Relaxed structures from a DFT study of the aqueous cleavage of the Si-O bond of Si(CH3)(OCH3)(CH2OC(O)(C(CH3)(=CH2)))-OCH3 by acid hydrolysis with H3O⁺; 3 further explicit waters

They can include metastable forms and fragments. Learned potentials proposed many of the starting structures.

The reactants' complex (8 C, 25 H, 8 O and 1 Si atoms, charge +1, singlet), relaxed in B3LYP-D4 in a continuum of water:
42
pbc="F F F"
C 3.619 1.37 -0.556
C 3.122 0.516 0.356
C 3.549 0.498 1.797
C 2.088 -0.489 -0.03
O 1.595 -1.286 0.763
O 1.741 -0.457 -1.31
C 0.74 -1.381 -1.8
Si -1.045 -0.825 -1.542
C -2.143 -1.632 -2.788
O -1.036 0.824 -1.651
C -2.158 1.636 -2.035
O -1.57 -1.143 0.001
C -1.687 -2.451 0.575
O -2.921 0.636 1.523
O 0.431 -0.594 3.144
O 0.303 2.395 0.169
O -0.702 1.576 2.376
H 3.288 1.362 -1.596
H 4.379 2.103 -0.271
H 3.904 -0.502 2.092
H 4.355 1.225 1.967
H 2.706 0.749 2.461
H 0.91 -2.381 -1.371
H 0.929 -1.443 -2.881
H -1.863 -1.334 -3.81
H -3.198 -1.362 -2.617
H -2.056 -2.729 -2.715
H -2.518 1.347 -3.034
H -2.978 1.537 -1.308
H -1.823 2.681 -2.06
H -1.99 -2.334 1.624
H -0.722 -2.979 0.538
H -2.448 -3.044 0.043
H -3.42 1.267 0.981
H -2.524 -0.008 0.884
H -1.635 1.259 2.073
H 0.951 -0.89 2.361
H 1.082 -0.458 3.85
H 1.267 2.305 0.092
H -0.076 1.798 -0.52
H -0.213 0.735 2.708
H -0.233 1.902 1.519

The products' complex (8 C, 25 H, 8 O and 1 Si atoms, charge +1, singlet), relaxed in B3LYP-D4 in a continuum of water:
42
pbc="F F F"
C -3.068 -1.412 0.411
C -1.937 -1.337 1.136
C -1.903 -0.971 2.592
C -0.615 -1.637 0.511
O 0.424 -1.75 1.155
O -0.646 -1.777 -0.808
C 0.607 -1.972 -1.513
Si 1.555 -0.339 -1.767
C 1.535 0.182 -3.537
O 3.121 -0.507 -1.303
C 3.608 -0.927 -0.028
O -1.692 1.485 -0.77
C -2.186 2.196 -1.913
O 0.875 0.814 -0.787
O -1.13 2.663 1.644
O 1.274 1.791 1.564
O 1.486 -0.21 3.139
H -3.06 -1.692 -0.643
H -4.036 -1.202 0.875
H -1.3 -0.063 2.753
H -2.919 -0.79 2.967
H -1.44 -1.772 3.19
H 0.313 -2.395 -2.483
H 1.217 -2.72 -0.985
H 2.111 1.109 -3.685
H 0.496 0.364 -3.858
H 1.959 -0.603 -4.184
H 3.291 -0.229 0.763
H 3.245 -1.937 0.22
H 4.706 -0.942 -0.07
H -3.226 2.517 -1.748
H -2.13 1.566 -2.814
H -1.548 3.079 -2.045
H -2.234 0.695 -0.607
H -0.098 1.03 -0.848
H -1.448 2.283 0.787
H 0.322 2.165 1.691
H -1.66 2.227 2.329
H 1.399 1.016 2.234
H 1.246 1.374 0.636
H 1.079 -0.884 2.546
H 2.409 -0.487 3.254

An intermediate (8 C, 25 H, 8 O and 1 Si atoms, charge +1, singlet), relaxed in B3LYP-D4 in a continuum of water:
42
pbc="F F F"
C -3.376 -1.304 -0.981
C -2.626 -0.427 -1.671
C -2.701 -0.259 -3.163
C -1.651 0.457 -0.969
O -0.936 1.256 -1.568
O -1.629 0.308 0.349
C -0.735 1.114 1.147
Si 1.001 0.37 1.39
C 1.792 0.273 3.067
O 1.881 -0.057 0.049
C 3.231 0.334 -0.229
O 0.313 -1.392 1.433
C -0.635 -1.851 2.419
O 1.64 2.274 1.278
O 1.043 -1.022 -2.385
O 1.045 3.165 -1.103
O -0.169 -2.731 -0.683
H -3.299 -1.402 0.103
H -4.089 -1.95 -1.5
H -3.449 -0.941 -3.59
H -2.972 0.776 -3.429
H -1.727 -0.464 -3.635
H -1.211 1.157 2.138
H -0.716 2.134 0.748
H 1.825 -0.751 3.462
H 1.244 0.908 3.782
H 2.823 0.656 3.017
H 3.826 0.393 0.694
H 3.672 -0.428 -0.887
H 3.253 1.308 -0.738
H -0.366 -1.419 3.389
H -0.569 -2.945 2.475
H -1.652 -1.545 2.139
H 2.549 2.48 1.551
H 1.48 2.714 0.381
H 0.145 -1.893 0.545
H 1.305 -0.572 -1.549
H 0.409 -0.414 -2.796
H 0.307 2.547 -1.302
H 0.651 4.051 -1.124
H 0.201 -2.191 -1.431
H -1.13 -2.717 -0.819

A reactant or product on its own (8 C, 16 H, 4 O and 1 Si atoms, singlet), relaxed in B3LYP-D4 in a continuum of water:
29
pbc="F F F"
C 2.465 2.287 2.187
C 2.156 1.94 0.927
C 2.205 2.891 -0.237
C 1.729 0.53 0.677
O 1.651 -0.349 1.525
O 1.424 0.312 -0.602
C 0.938 -1.002 -0.973
Si -0.786 -1.38 -0.273
C -0.843 -2.742 0.974
O -1.409 -0.031 0.444
C -1.61 1.238 -0.181
O -1.648 -1.765 -1.633
C -3.012 -2.19 -1.637
H 2.778 3.306 2.425
H 2.412 1.564 3.005
H 2.895 2.531 -1.017
H 1.215 2.99 -0.708
H 2.538 3.885 0.093
H 1.669 -1.763 -0.658
H 0.913 -0.985 -2.07
H -0.284 -2.466 1.88
H -0.395 -3.658 0.554
H -1.882 -2.969 1.261
H -1.297 1.231 -1.237
H -2.677 1.503 -0.133
H -1.025 2.003 0.353
H -3.667 -1.42 -1.198
H -3.316 -2.363 -2.679
H -3.137 -3.128 -1.07

A reactant or product on its own (7 C, 14 H, 4 O and 1 Si atoms, singlet), relaxed in B3LYP-D4 in a continuum of water:
26
pbc="F F F"
C -3.265 -1.781 0.333
C -2.181 -1.264 0.935
C -2.202 -0.647 2.307
C -0.888 -1.299 0.19
O -0.735 -1.75 -0.941
O 0.115 -0.775 0.889
C 1.432 -0.713 0.284
Si 1.524 0.357 -1.282
C 3.195 1.128 -1.437
O 1.244 -0.542 -2.639
O 0.311 1.479 -1.196
C 0.159 2.45 -0.159
H -4.237 -1.777 0.833
H -3.206 -2.218 -0.667
H -1.52 -1.176 2.991
H -3.217 -0.681 2.727
H -1.87 0.403 2.274
H 2.07 -0.289 1.071
H 1.786 -1.737 0.08
H 3.986 0.363 -1.374
H 3.361 1.858 -0.628
H 3.296 1.652 -2.402
H 0.513 -1.174 -2.521
H 1.042 3.108 -0.099
H -0.724 3.062 -0.389
H 0.01 1.964 0.819
